Relaxed structures from a DFT study of a Ga dangling bond (backed by two As and one O) near the interface of Al2O3 on Ga-terminated GaAs(001)

They can include metastable forms and reference structures, such as a clean host or a free molecule. Learned potentials proposed many of the starting structures, and made any amorphous part.

A reaction's end (Al56As48Ga56H2O95), relaxed in r2SCAN:
257
Lattice="11.3358 0 0 0 11.3358 0 -0.0466 0.1965 31.2178" pbc="T T T"
Ga 8.717 8.738 0.18
Ga 2.548 8.836 0.175
Ga 8.147 2.71 0.255
O 1.688 4.054 0.28
Ga 5.804 5.511 0.317
Ga 5.269 0.457 0.492
Ga 2.841 2.905 1.026
As 9.773 4.336 1.355
As 1.262 7.181 1.474
As 7.077 7.277 1.469
As 1.472 1.054 1.678
As 4.126 10.011 1.681
As 9.961 10.14 1.706
As 6.956 1.452 1.887
As 4.369 4.45 1.949
H 0.372 1.662 2.559
Ga 8.434 5.782 2.924
Ga 2.706 5.879 3.011
Ga 5.631 8.596 2.996
Ga 11.267 8.57 3.024
Ga 11.001 3.263 3.177
Ga 8.45 11.337 3.163
Ga 5.699 2.974 3.33
Ga 2.853 11.296 3.301
As 9.855 7.14 4.45
As 9.806 1.56 4.525
As 1.369 4.395 4.481
As 4.164 7.242 4.466
As 6.994 9.963 4.542
As 4.212 1.507 4.618
As 7.127 4.445 4.571
As 1.322 9.93 4.574
Ga 11.275 0.11 5.914
Ga 5.585 5.813 5.898
Ga 11.26 5.781 5.931
Ga 8.44 8.54 5.913
Ga 5.626 0.079 5.995
Ga 2.747 2.925 5.959
Ga 8.451 2.972 6.001
Ga 2.778 8.591 5.98
As 4.188 4.372 7.326
As 9.852 10.008 7.312
As 1.335 1.504 7.37
As 7.036 1.526 7.381
As 9.882 4.36 7.39
As 1.354 7.172 7.371
As 7.005 7.175 7.366
As 4.187 10.01 7.391
Ga 2.764 0.086 8.795
Ga 8.465 0.087 8.758
Ga 5.589 2.945 8.77
Ga 11.262 2.918 8.797
Ga 2.784 5.768 8.772
Ga 8.423 5.754 8.785
Ga 5.607 8.6 8.797
Ga 11.272 8.617 8.77
As 4.19 1.51 10.185
As 9.854 1.484 10.212
As 1.366 4.342 10.155
As 7.01 4.338 10.215
As 4.176 7.196 10.209
As 9.837 7.196 10.174
As 1.353 10.009 10.23
As 7.046 10.027 10.172
Ga 11.291 5.775 11.542
Ga 5.634 0.091 11.589
Ga 2.748 2.92 11.573
Ga 8.4 2.868 11.627
Ga 5.603 5.794 11.618
Ga 8.432 8.611 11.61
Ga 11.282 0.099 11.657
Ga 2.77 8.594 11.68
As 4.144 4.349 12.95
As 9.892 4.32 12.913
As 1.321 7.13 13.047
As 6.982 7.258 13.041
As 4.253 10.04 13.037
As 1.374 1.539 13.05
As 6.988 1.46 13.098
As 9.87 9.979 13.052
Ga 8.483 5.763 14.234
Ga 2.881 0.166 14.43
Ga 5.484 2.949 14.397
Ga 11.27 2.989 14.434
Ga 2.77 5.702 14.441
Ga 11.301 8.591 14.496
Ga 8.426 11.317 14.496
Ga 5.541 8.611 14.594
As 6.989 4.444 15.565
As 9.866 1.494 15.794
As 9.829 7.043 15.815
As 1.579 9.972 15.77
As 3.996 7.189 15.889
As 4.115 1.647 15.982
As 1.353 4.316 15.95
As 7.08 9.955 16.085
Ga 8.216 2.897 16.879
Ga 0.218 0.194 16.964
Ga 5.615 5.815 17.034
Ga 5.806 0.398 17.219
Ga 0.157 5.979 17.315
Ga 8.203 8.017 17.338
Ga 2.375 2.72 17.596
Ga 2.642 8.581 17.676
O 6.987 1.782 17.874
O 6.661 7.153 17.942
O 0.898 7.681 17.892
H 5.029 4.746 18.026
O 1.283 1.238 18.18
O 8.698 3.7 18.444
O 11.16 10.409 18.416
O 4.309 8.394 18.635
O 4.778 11.233 18.684
Al 11.099 8.702 18.802
O 11.248 5.086 18.916
O 9.423 8.002 18.852
O 2.822 3.885 18.99
O 2.311 9.981 19.209
Al 7.537 2.431 19.49
Al 5.814 7.617 19.531
Al 1.112 11.291 19.549
Al 10.023 3.874 19.667
Al 4.014 9.75 19.781
Al 5.201 0.789 20.105
O 6.382 3.777 20.071
Al 4.381 4.045 20.074
Al 1.379 4.751 20.115
O 4.913 6.058 20.208
O 6.914 0.755 20.306
O 9.127 2.306 20.298
O 0.336 3.167 20.336
O 1.876 6.6 20.271
O 7.337 6.907 20.393
O 6.068 9.306 20.422
Al 8.878 7.684 20.573
O -0.023 8.598 20.578
O 4.345 2.232 20.69
Al 7.231 5.196 20.799
O 10.892 11.282 20.761
O 9.043 4.91 20.852
O 1.853 0.882 20.995
Al 3.46 6.696 21.029
O 8.732 9.364 21.104
O 3.826 8.447 21.156
Al 7.326 10.498 21.192
O 4.275 11.014 21.18
Al 9.734 1.127 21.346
O 3.075 4.653 21.262
Al 0.57 7.072 21.402
O 0.311 5.287 21.647
Al 10.4 9.801 21.581
Al 0.895 2.209 21.659
Al 3.381 1.185 21.825
O 9.888 7.13 22.039
O 8.562 0.241 22.216
Al 5.011 9.278 22.243
Al 9.992 5.256 22.387
O 6.754 5.203 22.516
O 10.766 1.844 22.612
O 2.165 2.737 22.809
O 6.463 10.327 22.83
O 3.54 6.548 22.902
Al 2.973 4.482 23.021
O 1.049 7.679 23.011
O 6.03 7.868 23.02
O 6.668 2.105 23.251
O 9.019 3.85 23.304
Al 5.385 6.181 23.314
O 10.752 9.686 23.311
O 3.981 0.845 23.462
Al 7.227 3.789 23.497
O 4.623 4.365 23.608
O 3.717 9.402 23.603
Al 7.654 0.342 23.746
Al 10.644 7.616 23.821
Al 2.644 7.912 23.788
Al 9.841 2.454 23.997
O 10.634 5.818 24.021
Al 7.134 8.85 24.076
O 1.486 0.688 24.278
Al 5.334 1.615 24.272
Al 0.371 10.667 24.464
Al 3.073 10.89 24.466
Al 1.541 2.569 24.61
O 2.027 4.44 24.551
O 8.239 10.181 24.553
O 8.768 7.8 24.666
O 8.755 1.393 24.829
O 11.159 3.082 24.955
O 1.75 9.689 25.022
O 6.809 4.205 25.145
O 5.288 6.278 25.068
O 6.419 0.492 25.204
Al 4.997 4.449 25.398
Al 10.871 4.802 25.398
O 4.683 2.643 25.519
O 2.321 7.177 25.461
Al 9.467 9.376 25.5
O 11.01 8.164 25.566
O 6.106 8.947 25.61
O 10.584 10.781 25.801
O 3.984 11.389 25.946
Al 2.246 5.457 26.01
Al 1.327 8.453 26.231
O 9.389 5.123 26.326
Al 5.848 7.324 26.333
Al 7.793 1.153 26.412
O 2.039 2.317 26.369
Al 5.652 10.516 26.368
Al 8.957 7.085 26.495
Al 3.708 1.729 26.611
Al 7.6 4.562 26.698
O 3.752 4.859 26.651
O 0.628 5.236 26.735
O 7.333 6.488 26.802
O 7.935 2.783 27.034
O 8.847 8.89 27.083
Al 10.549 11.098 27.529
O 4.616 7.211 27.584
O 6.685 11.492 27.608
O 2.114 8.987 27.744
O 9.082 0.688 27.789
Al 0.875 2.292 27.768
O 6.062 4.511 27.802
O 4.847 9.825 27.848
O 0.735 0.537 27.957
O 10.689 3.159 27.982
O 9.94 6.907 27.994
Al 10.41 5.169 28.102
O 4.351 1.675 28.229
Al 4.522 5.517 28.271
Al 9.029 2.647 28.425
Al 3.768 8.521 28.396
O 11.014 9.673 28.426
Al 9.652 8.548 28.747
O 8.652 4.504 28.762
Al 4.841 11.307 28.769
Al 1.438 10.323 28.873
O 1.86 2.818 29.129
O 3.08 5.318 29.176
Al 7.703 11.45 29.212
Al 6.973 4.851 29.289
O 3.037 11.269 29.289
Al 3.134 1.697 29.549
O 0.121 5.35 29.583
O 5.718 6.04 29.724
O 8.438 9.838 29.7
Al 1.72 4.546 29.819
O 8.273 1.845 29.865
O 3.564 8.441 30.079
O 6.018 11.446 30.085
O 9.803 7.741 30.464
O 1.139 10.061 30.616
O 6.912 4.217 30.927
Ga 11.168 0.252 31.007
O 3.923 1.951 31.082
Ga 10.893 6.3 31.124

A reaction's end (Al56As48Ga56H2O95), relaxed in r2SCAN:
257
Lattice="11.3358 0 0 0 11.3358 0 -0.0466 0.1965 31.2178" pbc="T T T"
Ga 2.538 8.855 0.188
Ga 8.166 2.718 0.269
O 1.722 4.088 0.257
Ga 5.732 5.423 0.307
Ga 5.257 0.47 0.502
Ga 2.788 2.856 1.016
H 8.941 9.427 1.322
As 9.816 4.281 1.389
As 1.247 7.182 1.469
As 6.967 7.205 1.518
As 4.056 10.077 1.701
As 1.226 1.275 1.866
As 6.972 1.442 1.891
As 10.127 10.329 1.872
As 4.324 4.407 1.965
Ga 8.482 5.725 2.928
Ga 11.251 2.962 3.003
Ga 2.676 5.861 3.031
Ga 5.558 8.666 3.02
Ga 11.317 8.56 3.09
Ga 2.741 0.069 3.28
Ga 8.472 0.1 3.295
Ga 5.7 2.962 3.333
As 9.842 7.144 4.449
As 1.324 4.373 4.464
As 4.152 7.239 4.467
As 6.994 9.973 4.548
As 4.195 1.519 4.619
As 9.858 1.629 4.573
As 7.124 4.444 4.571
As 1.341 9.951 4.613
Ga 11.262 0.118 5.938
Ga 2.739 2.966 5.944
Ga 5.586 5.819 5.899
Ga 11.264 5.769 5.914
Ga 8.435 8.545 5.924
Ga 5.614 0.094 5.996
Ga 8.467 2.997 6.017
Ga 2.79 8.595 5.998
As 4.189 4.383 7.33
As 9.846 10.01 7.327
As 1.345 1.52 7.369
As 7.035 1.541 7.377
As 9.884 4.386 7.408
As 1.346 7.174 7.366
As 7.003 7.18 7.372
As 4.194 10.02 7.403
Ga 2.764 0.102 8.798
Ga 8.457 0.098 8.759
Ga 11.267 2.928 8.796
Ga 5.59 2.954 8.771
Ga 2.782 5.779 8.77
Ga 8.425 5.769 8.799
Ga 5.611 8.609 8.806
Ga 11.273 8.619 8.775
As 4.193 1.519 10.19
As 9.854 1.493 10.21
As 7.01 4.346 10.22
As 1.369 4.351 10.158
As 4.175 7.204 10.212
As 9.839 7.207 10.186
As 1.355 10.017 10.23
As 7.048 10.036 10.18
Ga 11.293 5.781 11.546
Ga 5.635 0.099 11.593
Ga 2.749 2.928 11.574
Ga 8.402 2.875 11.628
Ga 5.603 5.801 11.62
Ga 8.435 8.622 11.617
Ga 11.282 0.107 11.655
Ga 2.771 8.603 11.68
As 9.894 4.325 12.917
As 4.145 4.355 12.954
As 1.324 7.137 13.049
As 6.983 7.265 13.043
As 4.255 10.046 13.04
As 1.375 1.545 13.051
As 6.991 1.467 13.101
As 9.874 9.989 13.056
Ga 8.485 5.769 14.236
Ga 2.882 0.171 14.429
Ga 5.486 2.954 14.398
Ga 11.272 2.993 14.435
Ga 2.771 5.707 14.442
Ga 11.305 8.597 14.496
Ga 8.429 11.324 14.498
Ga 5.544 8.616 14.595
As 6.992 4.448 15.567
As 9.869 1.498 15.797
As 9.833 7.048 15.816
As 1.583 9.975 15.771
As 4.001 7.19 15.891
As 4.119 1.65 15.983
As 1.356 4.318 15.951
As 7.084 9.958 16.086
Ga 8.218 2.899 16.88
Ga 0.221 0.196 16.964
Ga 5.62 5.816 17.036
Ga 5.809 0.399 17.218
Ga 0.16 5.98 17.313
Ga 8.208 8.021 17.338
Ga 2.38 2.721 17.593
Ga 2.65 8.577 17.671
O 6.989 1.784 17.876
O 6.668 7.154 17.944
O 0.905 7.68 17.892
H 5.035 4.749 18.033
O 1.288 1.239 18.18
O 8.702 3.7 18.446
O 11.164 10.41 18.416
O 4.316 8.393 18.638
O 4.784 11.229 18.685
Al 11.107 8.703 18.8
O 11.253 5.086 18.917
O 9.431 8.004 18.852
O 2.828 3.883 18.991
O 2.315 9.979 19.209
Al 7.544 2.432 19.49
Al 5.824 7.618 19.531
Al 1.119 11.291 19.545
Al 10.03 3.873 19.665
Al 4.016 9.749 19.78
Al 5.21 0.785 20.104
O 6.389 3.776 20.074
Al 4.389 4.042 20.071
Al 1.387 4.749 20.111
O 4.926 6.06 20.212
O 6.923 0.752 20.308
O 9.134 2.304 20.297
O 0.342 3.166 20.335
O 1.887 6.597 20.268
O 7.348 6.907 20.393
O 6.076 9.303 20.428
Al 8.888 7.684 20.572
O -0.013 8.597 20.578
O 4.354 2.229 20.689
Al 7.238 5.196 20.798
O 10.901 11.28 20.762
O 9.051 4.908 20.853
O 1.861 0.88 20.992
Al 3.47 6.695 21.027
O 8.742 9.363 21.107
O 3.828 8.447 21.158
Al 7.336 10.497 21.193
O 4.283 11.012 21.182
Al 9.742 1.125 21.344
O 3.087 4.652 21.261
Al 0.581 7.071 21.397
O 0.321 5.286 21.646
Al 10.41 9.8 21.58
Al 0.903 2.207 21.656
Al 3.389 1.184 21.823
O 9.899 7.129 22.039
O 8.572 0.241 22.218
Al 5.019 9.279 22.238
Al 10.002 5.254 22.384
O 6.766 5.202 22.517
O 10.775 1.842 22.611
O 2.175 2.733 22.805
O 6.472 10.327 22.832
O 3.55 6.545 22.902
Al 2.983 4.48 23.018
O 1.06 7.678 23.007
O 6.037 7.869 23.019
O 6.679 2.102 23.252
O 9.03 3.847 23.305
Al 5.395 6.181 23.311
O 10.759 9.684 23.312
O 3.991 0.845 23.461
Al 7.239 3.787 23.496
O 4.633 4.362 23.606
O 3.728 9.401 23.603
Al 7.663 0.34 23.747
Al 10.658 7.613 23.814
Al 2.656 7.91 23.784
Al 9.849 2.448 23.996
O 10.645 5.817 24.019
Al 7.139 8.853 24.073
O 1.495 0.685 24.274
Al 5.343 1.613 24.27
O 2.033 4.437 24.546
Al 0.382 10.665 24.464
Al 3.082 10.889 24.463
Al 1.55 2.564 24.604
O 8.248 10.179 24.554
O 8.777 7.796 24.663
O 8.763 1.389 24.833
O 11.168 3.073 24.953
O 1.761 9.688 25.02
O 6.821 4.2 25.145
O 5.304 6.276 25.066
O 6.426 0.488 25.205
Al 5.01 4.446 25.393
Al 10.879 4.792 25.39
O 4.693 2.64 25.517
O 2.33 7.173 25.459
Al 9.48 9.372 25.492
O 11.022 8.164 25.559
O 6.116 8.947 25.612
O 10.596 10.777 25.804
O 3.99 11.388 25.945
Al 2.252 5.452 26.006
Al 1.339 8.452 26.226
O 9.395 5.11 26.317
Al 5.861 7.324 26.331
Al 7.794 1.146 26.412
O 2.045 2.311 26.365
Al 5.65 10.514 26.369
Al 8.969 7.073 26.474
Al 3.716 1.728 26.609
O 3.762 4.857 26.639
Al 7.609 4.555 26.7
O 0.635 5.219 26.731
O 7.346 6.487 26.804
O 7.937 2.774 27.039
O 8.865 8.881 27.077
Al 10.551 11.095 27.53
O 4.629 7.218 27.583
O 6.677 11.493 27.61
O 2.11 8.988 27.747
O 9.075 0.668 27.798
Al 0.878 2.293 27.762
O 6.062 4.51 27.794
O 4.845 9.823 27.851
O 0.73 0.54 27.965
O 10.686 3.15 27.98
O 9.972 6.897 27.962
Al 10.419 5.155 28.09
O 4.358 1.68 28.227
Al 4.523 5.52 28.252
Al 9.027 2.641 28.431
Al 3.765 8.519 28.4
O 11.014 9.679 28.446
Al 9.687 8.522 28.712
O 8.647 4.503 28.756
Al 4.836 11.307 28.769
Al 1.443 10.331 28.884
O 1.868 2.831 29.115
O 3.064 5.358 29.134
Al 7.682 11.458 29.212
Al 6.965 4.833 29.288
O 3.035 11.279 29.277
Al 3.137 1.705 29.544
O 0.115 5.343 29.576
O 5.709 6.024 29.727
O 8.372 9.797 29.682
Al 1.728 4.564 29.797
O 8.272 1.838 29.869
O 3.553 8.465 30.083
O 6.008 11.442 30.092
O 9.743 7.693 30.436
O 1.142 10.108 30.635
O 6.888 4.183 30.919
Ga 11.218 0.332 31.027
O 3.921 1.962 31.076
Ga 10.869 6.23 31.149
Ga 8.339 8.654 31.171

A reaction's end (Al56As48Ga56H2O95), relaxed in HSE06:
257
Lattice="11.3358 0 0 0 11.3358 0 -0.0466 0.1965 31.2178" pbc="T T T"
Ga 8.145 2.712 0.242
Ga 8.72 8.737 0.168
Ga 2.543 8.838 0.161
O 1.692 4.055 0.26
Ga 5.81 5.506 0.308
Ga 5.261 0.457 0.479
Ga 2.83 2.906 1.019
As 9.771 4.336 1.347
As 1.257 7.181 1.465
As 7.082 7.276 1.463
As 1.458 1.057 1.691
As 4.126 10.006 1.672
As 9.96 10.137 1.704
As 6.951 1.454 1.877
As 4.369 4.449 1.942
H 0.373 1.612 2.625
Ga 8.436 5.782 2.919
Ga 2.706 5.883 3.001
Ga 5.634 8.594 2.988
Ga 11.267 8.569 3.022
Ga 11.006 3.266 3.167
Ga 8.447 11.338 3.156
Ga 5.698 2.974 3.326
Ga 2.859 11.291 3.294
As 9.855 7.138 4.447
As 9.805 1.563 4.517
As 1.373 4.398 4.477
As 4.164 7.242 4.459
As 6.993 9.963 4.537
As 4.213 1.507 4.614
As 7.128 4.447 4.567
As 1.322 9.931 4.57
Ga 11.274 0.113 5.908
Ga 5.584 5.815 5.893
Ga 11.263 5.781 5.929
Ga 8.441 8.54 5.909
Ga 5.627 0.079 5.993
Ga 2.747 2.925 5.956
Ga 8.451 2.972 5.998
Ga 2.78 8.592 5.976
As 4.189 4.373 7.323
As 9.852 10.01 7.309
As 1.334 1.505 7.368
As 7.036 1.526 7.38
As 9.883 4.36 7.388
As 1.355 7.173 7.369
As 7.005 7.176 7.364
As 4.188 10.011 7.39
Ga 2.765 0.088 8.794
Ga 8.466 0.088 8.758
Ga 5.59 2.948 8.77
Ga 11.263 2.92 8.798
Ga 2.786 5.769 8.772
Ga 8.424 5.755 8.783
Ga 5.608 8.6 8.798
Ga 11.273 8.62 8.769
As 4.191 1.512 10.187
As 9.855 1.485 10.215
As 1.367 4.343 10.158
As 7.012 4.34 10.216
As 4.177 7.197 10.212
As 9.838 7.198 10.174
As 1.354 10.01 10.231
As 7.048 10.028 10.174
Ga 11.292 5.779 11.544
Ga 5.636 0.095 11.591
Ga 2.749 2.922 11.578
Ga 8.4 2.87 11.631
Ga 5.607 5.796 11.623
Ga 8.433 8.611 11.612
Ga 11.286 0.101 11.66
Ga 2.77 8.595 11.682
As 9.894 4.322 12.918
As 4.146 4.352 12.957
As 6.984 7.26 13.048
As 4.253 10.042 13.039
As 1.377 1.54 13.058
As 6.989 1.464 13.104
As 1.322 7.132 13.052
As 9.874 9.98 13.054
Ga 8.487 5.764 14.243
Ga 2.884 0.166 14.439
Ga 5.484 2.952 14.408
Ga 11.274 2.994 14.44
Ga 2.773 5.707 14.45
Ga 11.302 8.592 14.503
Ga 8.43 11.319 14.495
Ga 5.541 8.617 14.595
As 6.99 4.448 15.579
As 9.869 1.496 15.796
As 9.831 7.048 15.826
As 1.579 9.969 15.78
As 3.995 7.204 15.896
As 4.116 1.648 15.994
As 1.357 4.319 15.959
As 7.083 9.959 16.082
Ga 8.218 2.893 16.894
Ga 0.221 0.197 16.975
Ga 5.615 5.83 17.043
Ga 5.814 0.4 17.231
Ga 0.159 5.981 17.327
Ga 8.198 8.027 17.344
Ga 2.378 2.722 17.607
Ga 2.638 8.59 17.693
O 6.995 1.779 17.886
O 0.897 7.685 17.903
H 5.022 4.757 18.034
O 6.657 7.17 17.951
O 1.29 1.236 18.184
O 11.167 10.412 18.427
O 8.703 3.688 18.459
O 4.305 8.393 18.646
O 4.792 11.229 18.694
Al 11.097 8.707 18.808
O 11.249 5.078 18.921
O 9.42 8.015 18.854
O 2.825 3.881 19.001
O 2.32 9.983 19.214
Al 7.542 2.435 19.5
Al 5.808 7.618 19.543
Al 1.118 11.29 19.553
Al 10.023 3.874 19.683
Al 4.022 9.748 19.792
Al 5.207 0.784 20.115
O 6.379 3.777 20.075
Al 4.378 4.041 20.083
Al 1.374 4.75 20.125
O 4.917 6.056 20.22
O 6.918 0.752 20.317
O 9.128 2.304 20.311
O 0.336 3.168 20.347
O 1.879 6.592 20.284
O 7.338 6.907 20.395
O 6.065 9.304 20.438
Al 8.876 7.689 20.575
O -0.026 8.593 20.581
O 4.348 2.226 20.693
Al 7.222 5.198 20.804
O 10.896 11.278 20.773
O 9.035 4.912 20.858
O 1.853 0.883 20.996
Al 3.464 6.689 21.04
O 8.732 9.368 21.102
O 3.832 8.44 21.162
Al 7.326 10.498 21.203
O 4.275 11.014 21.184
O 3.079 4.65 21.273
Al 9.734 1.12 21.352
Al 0.568 7.07 21.405
O 0.297 5.292 21.642
Al 10.399 9.796 21.584
Al 0.893 2.204 21.664
Al 3.382 1.183 21.824
O 9.885 7.136 22.04
O 8.562 0.237 22.223
Al 5.019 9.266 22.248
Al 9.984 5.263 22.387
O 6.749 5.2 22.52
O 10.763 1.843 22.615
O 2.163 2.732 22.811
O 6.467 10.321 22.838
O 3.545 6.548 22.909
Al 2.981 4.473 23.028
O 1.05 7.68 23.008
O 6.035 7.866 23.034
O 6.668 2.105 23.263
O 9.015 3.853 23.308
Al 5.386 6.18 23.324
O 10.75 9.679 23.314
O 3.982 0.848 23.46
Al 7.224 3.79 23.504
O 4.626 4.37 23.62
O 3.719 9.401 23.6
Al 7.657 0.34 23.753
Al 10.648 7.62 23.818
Al 2.645 7.915 23.784
Al 9.837 2.457 23.994
O 10.631 5.824 24.015
Al 7.134 8.852 24.086
O 1.486 0.679 24.272
Al 5.334 1.611 24.279
O 2.024 4.433 24.546
Al 0.375 10.657 24.465
Al 3.076 10.89 24.458
Al 1.535 2.562 24.605
O 8.24 10.181 24.561
O 8.772 7.804 24.671
O 8.757 1.392 24.829
O 11.157 3.083 24.947
O 1.758 9.686 25.012
O 5.298 6.278 25.076
O 6.423 0.49 25.207
O 6.814 4.207 25.151
Al 5.006 4.451 25.407
Al 10.872 4.802 25.387
O 4.683 2.643 25.519
O 2.319 7.176 25.454
Al 9.474 9.372 25.497
O 11.017 8.168 25.559
O 6.112 8.945 25.619
O 10.589 10.776 25.8
O 3.991 11.391 25.934
Al 2.245 5.455 25.999
Al 1.331 8.454 26.221
O 9.395 5.125 26.32
Al 5.857 7.322 26.338
Al 7.794 1.15 26.409
O 2.034 2.306 26.362
Al 5.655 10.517 26.365
Al 8.962 7.086 26.492
Al 3.704 1.726 26.603
O 3.75 4.866 26.642
Al 7.608 4.563 26.702
O 0.628 5.233 26.722
O 7.341 6.489 26.806
O 7.931 2.779 27.028
O 8.859 8.887 27.082
Al 10.545 11.091 27.528
O 4.619 7.218 27.583
O 6.685 11.492 27.604
O 2.112 8.99 27.732
O 9.079 0.685 27.781
Al 0.869 2.287 27.762
O 6.053 4.516 27.788
O 4.845 9.831 27.841
O 0.727 0.535 27.954
O 10.685 3.157 27.975
O 9.945 6.905 27.986
Al 10.411 5.167 28.084
O 4.344 1.674 28.221
Al 4.513 5.523 28.261
Al 9.026 2.646 28.413
Al 3.766 8.529 28.387
O 11.015 9.672 28.425
O 8.637 4.504 28.734
Al 9.658 8.544 28.74
Al 4.84 11.312 28.758
Al 1.438 10.322 28.865
O 1.856 2.814 29.117
O 3.068 5.317 29.153
Al 7.702 11.451 29.202
Al 6.962 4.85 29.272
O 3.037 11.269 29.273
Al 3.126 1.691 29.538
O 0.115 5.344 29.572
O 5.706 6.027 29.718
O 8.437 9.842 29.696
Al 1.716 4.544 29.802
O 8.279 1.847 29.856
O 3.553 8.445 30.064
O 6.015 11.453 30.074
O 9.801 7.74 30.453
O 1.144 10.072 30.606
O 6.921 4.224 30.911
Ga 11.156 0.259 30.989
O 3.899 1.939 31.079
Ga 10.892 6.297 31.109
